Relaxed crystal structures

CoCl2 (R-3m), relaxed in r2SCAN+rVV10:
{"group": "R-3m", "cell": {"a": 3.519, "c": 18.718}, "sites": [["Co", "3a", 0, 0, 0], ["Cl", "6c", 0, 0, 0.4043]]}

CoCl2 (Imma), relaxed in r2SCAN+rVV10:
{"group": "Imma", "cell": {"a": 6.967, "b": 7.119, "c": 9.855}, "sites": [["Co", "4b", 0, 0, 0.5], ["Co", "4c", 0.25, 0.25, 0.25], ["Cl", "8h", 0, 0.4896, 0.2537], ["Cl", "8i", 0.2367, 0.25, 0.4957]]}
